Relaxed structures: P63/mmc Er(0001) on P63mc AlN(0001)B

3 cells of Er(0001) on 4 of AlN(0001)B, with [01-10] along [11-20]; the film is strained by +0.4% and +0.4% in the plane and −0.3% along its normal. The learned potential PET-MAD placed the film on the substrate, for up to three pairs of terminations. DFT then relaxed up to 6 Å on each side of the interface, with the rest of the substrate held and the rest of the film rigid, and the same atoms of each slab alone.

The interface (Al36Er15N36), relaxed in r2SCAN+rVV10:
87
Lattice="6.2031 0 0 3.1016 5.3721 0 0 0 50.4" pbc="T T F"
N 3.1 5.369 7.6
Al 1.361 0.788 8.684
Al 4.839 0.787 8.683
Al 3.099 3.798 8.684
N 3.099 1.789 9.048
Al 6.2 3.582 9.31
N 6.2 1.818 9.517
N 4.672 4.463 9.519
N 7.728 4.463 9.518
Al 3.1 1.791 11.159
Al 6.202 1.767 11.383
Al 4.63 4.489 11.385
Al 7.775 4.49 11.385
N 1.576 0.911 11.909
N 4.624 0.911 11.909
N 3.1 3.551 11.909
N 6.202 3.581 11.927
Al 1.551 0.895 13.812
Al 4.652 0.895 13.812
Al 3.102 3.581 13.812
Al 6.203 3.581 13.812
N 3.102 1.791 14.4
N 6.203 1.791 14.4
N 4.652 4.477 14.4
N 7.754 4.477 14.4
Al 3.102 1.791 16.298
Al 6.203 1.791 16.298
Al 4.652 4.477 16.298
Al 7.754 4.477 16.298
N 1.551 0.895 16.886
N 4.652 0.895 16.886
N 3.102 3.581 16.886
N 6.203 3.581 16.886
Al 1.551 0.895 18.784
Al 4.652 0.895 18.784
Al 3.102 3.581 18.784
Al 6.203 3.581 18.784
N 3.102 1.791 19.372
N 6.203 1.791 19.372
N 4.652 4.477 19.372
N 7.754 4.477 19.372
Al 3.102 1.791 21.269
Al 6.203 1.791 21.269
Al 4.652 4.477 21.269
Al 7.754 4.477 21.269
N 1.551 0.895 21.858
N 4.652 0.895 21.858
N 3.102 3.581 21.858
N 6.203 3.581 21.858
Al 1.551 0.895 23.755
Al 4.652 0.895 23.755
Al 3.102 3.581 23.755
Al 6.203 3.581 23.755
N 6.203 1.787 24.345
N 4.649 4.479 24.345
N 3.108 1.794 24.367
N 7.755 4.477 24.355
Al 6.211 1.772 26.232
Al 4.642 4.491 26.233
Al 3.128 1.804 26.274
Al 7.759 4.478 26.253
N 1.569 0.905 26.824
N 6.189 3.571 26.789
N 4.676 0.883 26.868
N 3.105 3.604 26.866
Al 6.129 3.536 28.644
Al 1.641 0.947 28.706
Al 4.71 0.851 28.799
Al 3.097 3.646 28.794
N 3.17 1.824 29.295
N 6.275 1.804 29.403
N 4.703 4.531 29.393
Er 0.514 0.279 31.288
Er 6.862 3.929 31.322
Er 3.735 2.158 31.443
Er 4.733 0.305 34.133
Er 1.606 2.137 34.101
Er 4.772 3.943 34.138
Er 0.612 0.332 36.867
Er 3.713 2.122 36.867
Er 6.815 3.913 36.867
Er 4.744 0.324 39.748
Er 1.642 2.115 39.748
Er 4.744 3.906 39.748
Er 0.611 0.318 42.512
Er 3.712 2.109 42.512
Er 6.814 3.9 42.512

The strained slab of P63/mmc Er(0001) alone (Er15), relaxed in r2SCAN+rVV10:
15
Lattice="6.2031 0 0 3.1016 5.3721 0 0 0 25.6" pbc="T T F"
Er 0.784 0.405 7.346
Er 3.885 2.196 7.347
Er 6.987 3.986 7.346
Er 4.931 0.383 10.044
Er 1.829 2.174 10.044
Er 4.931 3.965 10.044
Er 0.794 0.391 12.809
Er 3.895 2.182 12.809
Er 6.997 3.972 12.809
Er 4.926 0.383 15.69
Er 1.824 2.174 15.69
Er 4.926 3.965 15.69
Er 0.793 0.377 18.453
Er 3.894 2.168 18.453
Er 6.996 3.959 18.453

The interface (Al36Er15N36), relaxed in r2SCAN+rVV10:
87
Lattice="6.2031 0 0 3.1016 5.3721 0 0 0 48" pbc="T T F"
Al 1.517 0.88 7.005
Al 4.677 0.877 7.003
Al 3.097 3.615 7.004
N 3.099 1.79 7.226
N 6.198 1.747 7.258
N 4.606 4.501 7.26
N 7.786 4.497 7.258
Al 6.202 1.835 9.114
Al 4.692 4.454 9.115
Al 7.715 4.454 9.114
Al 3.101 1.791 9.237
N 1.55 0.896 9.727
N 4.652 0.895 9.728
N 3.101 3.581 9.727
N 6.204 3.58 9.774
Al 1.551 0.895 11.638
Al 4.652 0.895 11.638
Al 3.102 3.581 11.638
Al 6.203 3.581 11.638
N 3.102 1.791 12.227
N 6.203 1.791 12.227
N 4.652 4.477 12.227
N 7.754 4.477 12.227
Al 3.102 1.791 14.124
Al 6.203 1.791 14.124
Al 4.652 4.477 14.124
Al 7.754 4.477 14.124
N 1.551 0.895 14.713
N 4.652 0.895 14.713
N 3.102 3.581 14.713
N 6.203 3.581 14.713
Al 1.551 0.895 16.61
Al 4.652 0.895 16.61
Al 3.102 3.581 16.61
Al 6.203 3.581 16.61
N 3.102 1.791 17.198
N 6.203 1.791 17.198
N 4.652 4.477 17.198
N 7.754 4.477 17.198
Al 3.102 1.791 19.096
Al 6.203 1.791 19.096
Al 4.652 4.477 19.096
Al 7.754 4.477 19.096
N 1.551 0.895 19.684
N 4.652 0.895 19.684
N 3.102 3.581 19.684
N 6.203 3.581 19.684
Al 1.551 0.895 21.582
Al 4.652 0.895 21.582
Al 3.102 3.581 21.582
Al 6.203 3.581 21.582
N 3.102 1.791 22.17
N 6.203 1.791 22.17
N 4.652 4.477 22.17
N 7.754 4.477 22.17
Al 3.107 1.79 24.063
Al 6.202 1.793 24.069
Al 4.65 4.486 24.063
Al 7.747 4.474 24.063
N 3.1 3.584 24.611
N 1.551 0.907 24.676
N 4.659 0.891 24.675
N 6.193 3.581 24.675
Al 3.099 3.586 26.483
Al 4.639 0.849 26.571
Al 1.599 0.915 26.573
Al 6.163 3.622 26.571
N 3.134 1.839 27.158
N 7.772 4.43 27.159
N 4.595 4.488 27.16
N 6.201 1.796 27.299
Er 4.459 2.433 29.083
Er 7.619 2.986 29.087
Er 3.412 5.346 29.087
Al 3.093 0.006 30.124
Er 2.057 1.81 32.193
Er 5.15 3.576 32.192
Er 8.276 5.366 32.193
Er 1.029 0.003 35.015
Er 4.131 1.794 35.015
Er 7.232 3.585 35.015
Er 2.06 1.787 37.896
Er 5.161 3.577 37.896
Er 8.263 5.368 37.896
Er 4.13 1.78 40.659
Er 7.231 3.571 40.659
Er 4.13 5.362 40.659
